Relaxed structures from a DFT study of PtF6 (Pnma)

They can include metastable forms and reference structures, such as a clean host or a free molecule. Learned potentials proposed many of the starting structures, and made any amorphous part.

A crystal (PtF6), relaxed in rev-vdW-DF2:
{"group": "Pnma", "cell": {"a": 9.113, "b": 8.517, "c": 4.872}, "sites": [["F", "4c", 0.0078, 0.75, 0.2335], ["F", "4c", 0.2396, 0.75, 0.5941], ["F", "8d", 0.0021, 0.594, 0.7608], ["F", "8d", 0.2451, 0.5946, 0.0666], ["Pt", "4c", 0.1235, 0.75, 0.9137]]}

A crystal (PtF6, net moment 8 μB), relaxed in rev-vdW-DF2:
{"group": "Pnma", "cell": {"a": 9.295, "b": 8.577, "c": 4.951}, "sites": [["F", "4c", 0.0097, 0.75, 0.2215], ["F", "4c", 0.2432, 0.75, 0.6006], ["F", "8d", 0.0098, 0.595, 0.7562], ["F", "8d", 0.2439, 0.5953, 0.0657], ["Pt", "4c", 0.1266, 0.75, 0.9115]]}
